Relaxed structures: P63/mmc Ti2AlC(0001) on Pn-3m SiC2N4(111)

9 cells of Ti2AlC(0001) on 1 of SiC2N4(111), with [1-210] along [10-1]; the film is strained by +2.5% and +2.5% in the plane and −1.2% along its normal. The learned potential PET-MAD placed the film on the substrate, for up to three pairs of terminations. DFT then relaxed up to 6 Å on each side of the interface, with the rest of the substrate held and the rest of the film rigid, and the same atoms of each slab alone.

The interface (18 Al, 38 C, 40 N, 10 Si and 36 Ti atoms), relaxed in r2SCAN+rVV10:
142
Lattice="9.3895 0 0 -4.6948 8.1316 0 0 0 43.2" pbc="T T F"
N 8.855 0.623 6.875
C 9.133 0.301 7.995
N -1.082 3.932 8.06
N 6.016 3.112 8.186
C 7.15 3.517 8.152
N 1.472 5.182 8.251
Si -0.161 5.287 8.278
N -0.875 6.764 8.278
N 3.306 3.602 8.401
C 2.371 4.34 8.352
C -0.584 7.964 8.396
N 4.302 0.99 8.498
Si 4.575 2.593 8.962
N -4.641 8.079 9.162
N 4.727 2.706 10.6
Si -4.692 8.13 10.786
N -3.329 7.33 11.426
N 3.333 7.343 11.432
N 0.006 1.569 11.457
C 0 2.711 11.817
C 4.695 2.711 11.817
C -2.347 6.776 11.817
C 2.347 6.776 11.817
N 0 3.844 12.217
N -1.366 6.21 12.217
N 1.366 6.21 12.217
Si 0 5.421 12.775
N 4.695 2.711 13.019
N 0 5.421 14.448
Si 4.695 2.711 14.692
N 3.329 1.922 15.249
N 6.061 1.922 15.249
N 4.695 4.288 15.249
C 2.347 1.355 15.65
C 7.042 1.355 15.65
C 0 5.421 15.65
C 4.695 5.421 15.65
N 1.366 0.789 16.051
N 8.024 0.789 16.051
N 4.695 6.554 16.051
Si 0 0 16.608
N 0 5.421 16.852
N 0 0 18.281
Si 0 5.421 18.525
N -1.366 4.632 19.082
N 1.366 4.632 19.082
N 0 6.998 19.082
C 0 0 19.483
C 4.695 0 19.483
C -2.347 4.066 19.483
C 2.347 4.066 19.483
N 4.661 1.192 19.588
N 6.02 3.557 19.84
N 3.306 3.53 19.973
Si 4.699 2.673 20.311
N -0.03 0.064 20.7
N -0.452 2.612 21.821
N 4.861 2.323 21.96
Si -0.043 0.959 22.157
C -0.298 3.762 22.184
N -0.158 4.935 22.497
C 4.602 3.016 22.915
N -1.585 7.471 22.925
N 1.43 1.085 23.044
N 1.303 7.466 23.042
Si -0.167 6.516 23.243
N 8.286 0.273 23.387
C 2.492 0.389 23.462
C 2.519 7.563 23.596
N 4.306 3.704 23.883
Ti 1.352 1.563 25.077
Ti 7.56 1.625 25.133
Ti -0.344 4.498 25.107
Ti -1.803 7.136 25.144
Ti 4.209 7.167 25.132
Ti 4.33 1.728 25.18
Ti 2.898 4.43 25.219
Ti 5.914 4.356 25.182
Ti 1.291 7.065 25.204
C -0.296 2.574 26.116
C 2.819 2.588 26.245
C 5.948 2.583 26.214
C -1.87 5.299 26.247
C -3.447 8 26.225
C 1.234 5.272 26.269
C 4.386 5.313 26.272
C -0.314 8.026 26.274
C 2.828 8.035 26.371
Ti 1.238 3.473 27.344
Ti -0.278 0.806 27.385
Ti 2.819 0.784 27.419
Ti 5.943 0.805 27.396
Ti -1.862 3.481 27.356
Ti 4.389 3.484 27.427
Ti -3.438 6.214 27.361
Ti -0.318 6.21 27.415
Ti 2.809 6.197 27.435
Al 1.259 1.684 29.635
Al 4.388 1.684 29.635
Al 7.518 1.684 29.635
Al -0.306 4.394 29.635
Al 2.824 4.394 29.635
Al 5.953 4.394 29.635
Al -1.871 7.105 29.635
Al 1.259 7.105 29.635
Al 4.388 7.105 29.635
Ti -0.305 0.78 31.854
Ti 2.824 0.78 31.854
Ti 5.954 0.78 31.854
Ti -1.871 3.491 31.854
Ti 1.259 3.491 31.854
Ti 4.389 3.491 31.854
Ti -3.435 6.201 31.854
Ti -0.305 6.201 31.854
Ti 2.824 6.201 31.854
C -0.306 2.588 32.983
C 2.824 2.588 32.983
C 5.954 2.588 32.983
C -1.871 5.298 32.983
C 1.259 5.298 32.983
C 4.389 5.298 32.983
C -3.436 8.009 32.983
C -0.306 8.009 32.983
C 2.824 8.009 32.983
Ti 1.259 1.684 34.126
Ti 4.389 1.684 34.126
Ti 7.518 1.684 34.126
Ti -0.306 4.395 34.126
Ti 2.824 4.395 34.126
Ti 5.954 4.395 34.126
Ti -1.871 7.105 34.126
Ti 1.259 7.105 34.126
Ti 4.389 7.105 34.126
Al -0.303 0.785 36.328
Al 2.827 0.785 36.328
Al 5.957 0.785 36.328
Al -1.868 3.496 36.328
Al 1.262 3.496 36.328
Al 4.392 3.496 36.328
Al -3.433 6.206 36.328
Al -0.303 6.206 36.328
Al 2.827 6.206 36.328

The strained slab of P63/mmc Ti2AlC(0001) alone (18 Al, 18 C and 36 Ti atoms), relaxed in r2SCAN+rVV10:
72
Lattice="9.3895 0 0 -4.6948 8.1316 0 0 0 25.6" pbc="T T F"
Ti 1.279 1.731 7.213
Ti 4.409 1.731 7.213
Ti 7.539 1.731 7.213
Ti -0.286 4.442 7.213
Ti 2.844 4.442 7.213
Ti 5.974 4.442 7.213
Ti -1.851 7.152 7.213
Ti 1.279 7.152 7.213
Ti 4.409 7.152 7.213
C -0.285 2.634 8.278
C 2.845 2.634 8.278
C 5.975 2.634 8.278
C -1.849 5.345 8.278
C 1.28 5.345 8.278
C 4.41 5.345 8.278
C -3.414 8.055 8.278
C -0.285 8.055 8.278
C 2.845 8.055 8.278
Ti -0.286 0.828 9.446
Ti 2.844 0.828 9.446
Ti 5.974 0.828 9.446
Ti -1.851 3.538 9.446
Ti 1.279 3.538 9.446
Ti 4.409 3.538 9.446
Ti -3.416 6.249 9.446
Ti -0.286 6.249 9.446
Ti 2.844 6.249 9.446
Al 1.283 1.729 11.678
Al 4.413 1.729 11.678
Al 7.543 1.729 11.678
Al -0.282 4.439 11.678
Al 2.848 4.439 11.678
Al 5.978 4.439 11.678
Al -1.846 7.15 11.678
Al 1.283 7.15 11.678
Al 4.413 7.15 11.678
Ti -0.281 0.825 13.897
Ti 2.849 0.825 13.897
Ti 5.979 0.825 13.897
Ti -1.846 3.536 13.897
Ti 1.284 3.536 13.897
Ti 4.414 3.536 13.897
Ti -3.411 6.246 13.897
Ti -0.281 6.246 13.897
Ti 2.849 6.246 13.897
C -0.281 2.633 15.027
C 2.849 2.633 15.027
C 5.979 2.633 15.027
C -1.846 5.343 15.027
C 1.284 5.343 15.027
C 4.414 5.343 15.027
C -3.411 8.054 15.027
C -0.281 8.054 15.027
C 2.849 8.054 15.027
Ti 1.284 1.729 16.17
Ti 4.413 1.729 16.17
Ti 7.543 1.729 16.17
Ti -0.281 4.44 16.17
Ti 2.849 4.44 16.17
Ti 5.978 4.44 16.17
Ti -1.846 7.15 16.17
Ti 1.284 7.15 16.17
Ti 4.413 7.15 16.17
Al -0.278 0.83 18.372
Al 2.852 0.83 18.372
Al 5.982 0.83 18.372
Al -1.843 3.541 18.372
Al 1.287 3.541 18.372
Al 4.417 3.541 18.372
Al -3.408 6.251 18.372
Al -0.278 6.251 18.372
Al 2.852 6.251 18.372
